Relaxed structures: R-3m PdCoO2(01-12) on P42/nmc HfO2(100)

3 cells of PdCoO2(01-12) on 3 of HfO2(100), with [01-1-1] along [011]; the film is strained by +4.5% and +1.7% in the plane and −2.4% along its normal. The learned potential PET-MAD placed the film on the substrate, for up to three pairs of terminations. DFT then relaxed up to 6 Å on each side of the interface, with the rest of the substrate held and the rest of the film rigid, and the same atoms of each slab alone.

The interface (15 Co, 33 Hf, 96 O and 15 Pd atoms), relaxed in r2SCAN+rVV10:
159
Lattice="3.5642 5.1523 0 -7.1284 5.1523 0 0 0 43.2" pbc="T T F"
O -5.347 6.063 6.643
O -1.782 6.063 6.643
O 1.782 6.063 6.643
O -1.783 3.343 6.708
O 1.781 3.343 6.708
O -1.783 8.495 6.708
Hf -0.001 2.046 6.983
Hf -3.565 7.199 6.983
Hf -0.001 7.199 6.983
Hf -5.346 4.676 8.248
Hf -1.782 4.676 8.248
Hf 1.782 4.676 8.248
O 0.001 0.693 8.495
O -3.565 3.313 8.542
O -0.001 3.313 8.542
O -3.563 5.846 8.495
O 0.001 5.846 8.495
O -3.565 8.465 8.542
O -5.348 4.135 10.308
O -1.784 4.135 10.308
O 1.78 4.135 10.308
O -1.782 1.568 10.464
Hf 0.002 2.522 10.475
O -5.346 6.72 10.464
O -1.782 6.72 10.464
Hf -3.562 7.675 10.475
Hf 0.002 7.675 10.475
O 0 1.038 12.148
O -3.564 3.615 12.148
O 0 3.614 12.148
Hf -5.346 5.152 12.148
Hf -1.782 5.152 12.148
Hf 1.782 5.152 12.148
O -3.564 6.191 12.148
O 0 6.191 12.148
O -3.564 8.767 12.148
O -1.782 1.538 13.93
Hf -3.564 2.576 13.93
Hf 0 2.576 13.93
O -5.346 4.114 13.93
O -1.782 4.114 13.93
O 1.782 4.114 13.93
O -5.346 6.69 13.93
O -1.782 6.69 13.93
Hf -3.564 7.728 13.93
O 0 1.038 15.712
O -3.564 3.615 15.712
O 0 3.614 15.712
Hf -5.346 5.152 15.712
Hf -1.782 5.152 15.712
Hf 1.782 5.152 15.712
O -3.564 6.191 15.712
O 0 6.191 15.712
O -3.564 8.767 15.712
O -1.782 1.538 17.494
Hf -3.564 2.576 17.494
Hf 0 2.576 17.494
O -5.346 4.114 17.494
O -1.782 4.114 17.494
O 1.782 4.114 17.494
O -5.346 6.69 17.494
O -1.782 6.69 17.494
Hf -3.564 7.728 17.494
O 0 1.038 19.276
O -3.564 3.615 19.276
O 0 3.614 19.276
Hf -5.346 5.152 19.276
Hf -1.782 5.152 19.276
Hf 1.782 5.152 19.276
O -3.564 6.191 19.276
O 0 6.191 19.276
O -3.564 8.767 19.276
O -5.348 6.786 20.848
O -1.797 1.52 21.036
Hf -0.005 2.498 20.973
Hf -3.564 2.605 21.014
O -1.894 4.141 21.026
Hf -3.547 7.694 21.035
O 1.874 4.115 21.127
O -5.307 4.155 21.12
O -1.76 6.678 21.151
O -0.209 3.527 22.723
O -3.779 6.085 22.794
O 0.041 0.968 22.883
O -3.495 3.508 22.892
Hf -1.808 5.022 22.944
Hf 1.876 5.028 22.902
O 0.109 6.026 22.939
O -3.363 8.676 22.959
Hf -5.282 4.799 23.245
O -1.919 6.635 24.259
Hf -0.026 2.491 24.418
O 1.739 3.635 24.355
Hf -3.806 7.401 24.499
Hf -0.018 7.364 24.529
O -1.546 3.971 24.784
O -5.502 6.286 24.79
O -1.716 1.358 24.945
O -4.673 3.834 25.057
O -0.553 6.452 26.409
O -3.134 8.127 26.459
O 1.743 4.666 26.698
Pd -1.723 4.828 26.85
Co 1.283 6.434 26.923
Co -1.222 8.289 26.871
Co -3.612 9.883 27.05
Pd 0.658 3.099 27.149
Pd -4.187 6.489 27.097
O -2.863 3.203 27.312
O -0.455 1.403 27.437
O -5.298 4.851 27.443
O 0.958 6.185 28.749
O -1.402 7.847 28.706
O -3.789 9.576 28.846
Co -3.115 2.811 29.187
Pd -2.487 6.195 29.187
Co -0.746 1.087 29.261
Co -5.496 4.49 29.252
Pd -0.171 4.563 29.266
Pd -4.882 7.949 29.333
O -1.259 2.898 29.704
O -3.631 4.591 29.687
O -6.004 6.303 29.725
O 0.185 7.585 31.035
O 2.557 5.872 31.078
O -2.185 9.296 31.081
Co -1.518 2.513 31.531
Co -3.894 4.231 31.531
Pd 1.451 4.234 31.531
Co -6.27 5.948 31.531
Pd -0.926 5.952 31.531
Pd -3.302 7.669 31.531
O 0.338 2.592 32.002
O -2.038 4.309 32.002
O -4.414 6.027 32.002
O -1.78 2.152 33.358
O -4.156 3.87 33.358
O -6.532 5.587 33.358
Co 0.079 2.231 33.837
Co -2.297 3.948 33.837
Co -4.673 5.665 33.837
Pd 0.673 5.668 33.795
Pd -1.703 7.385 33.795
Pd -4.079 9.103 33.795
O -0.438 4.029 34.272
O -2.814 5.746 34.272
O -5.19 7.464 34.272
O -0.155 1.904 35.709
O -2.532 3.622 35.709
O -4.908 5.339 35.709
Pd 2.262 5.363 36.032
Pd -0.114 7.08 36.032
Pd -2.49 8.798 36.032
Co -0.619 3.777 36.073
Co -2.996 5.494 36.073
Co -5.372 7.212 36.073
O 1.188 3.781 36.536
O -1.189 5.499 36.536
O -3.565 7.216 36.536

The strained slab of R-3m PdCoO2(01-12) alone (15 Co, 30 O and 15 Pd atoms), relaxed in r2SCAN+rVV10:
60
Lattice="3.5642 5.1523 0 -7.1284 5.1523 0 0 0 23.04" pbc="T T F"
O 1.73 4.683 6.51
O -0.646 6.4 6.51
O -3.022 8.118 6.51
Pd 0.649 3.101 7.015
Pd -1.727 4.819 7.015
Co 1.162 6.408 6.981
Pd -4.103 6.536 7.015
Co -1.214 8.125 6.981
Co -3.591 9.842 6.981
O -0.493 1.408 7.362
O -2.869 3.126 7.362
O -5.245 4.843 7.362
O 0.973 6.149 8.783
O -1.403 7.867 8.783
O -3.779 9.584 8.783
Co -0.728 1.083 9.215
Co -3.104 2.8 9.215
Co -5.481 4.518 9.215
Pd -0.136 4.519 9.256
Pd -2.512 6.237 9.256
Pd -4.888 7.954 9.256
O -1.244 2.883 9.69
O -3.62 4.601 9.69
O -5.996 6.318 9.69
O -0.988 0.725 11.054
O -3.364 2.442 11.054
O -5.74 4.16 11.054
Co -1.504 2.522 11.519
Co -3.88 4.24 11.519
Pd 1.464 4.243 11.52
Co -6.257 5.957 11.519
Pd -0.912 5.961 11.52
Pd -3.288 7.678 11.52
O 0.352 2.6 11.991
O -2.024 4.318 11.991
O -4.4 6.035 11.991
O -1.766 2.161 13.347
O -4.143 3.879 13.347
O -6.519 5.596 13.347
Co 0.093 2.239 13.825
Co -2.283 3.957 13.825
Co -4.66 5.674 13.825
Pd 0.686 5.677 13.784
Pd -1.69 7.394 13.784
Pd -4.066 9.112 13.784
O -0.424 4.038 14.261
O -2.8 5.755 14.261
O -5.177 7.473 14.261
O -0.142 1.913 15.698
O -2.518 3.631 15.698
O -4.894 5.348 15.698
Pd 2.276 5.372 16.02
Pd -0.101 7.089 16.02
Pd -2.477 8.807 16.02
Co -0.606 3.785 16.061
Co -2.982 5.503 16.061
Co -5.358 7.22 16.061
O 1.201 3.79 16.525
O -1.175 5.508 16.525
O -3.551 7.225 16.525
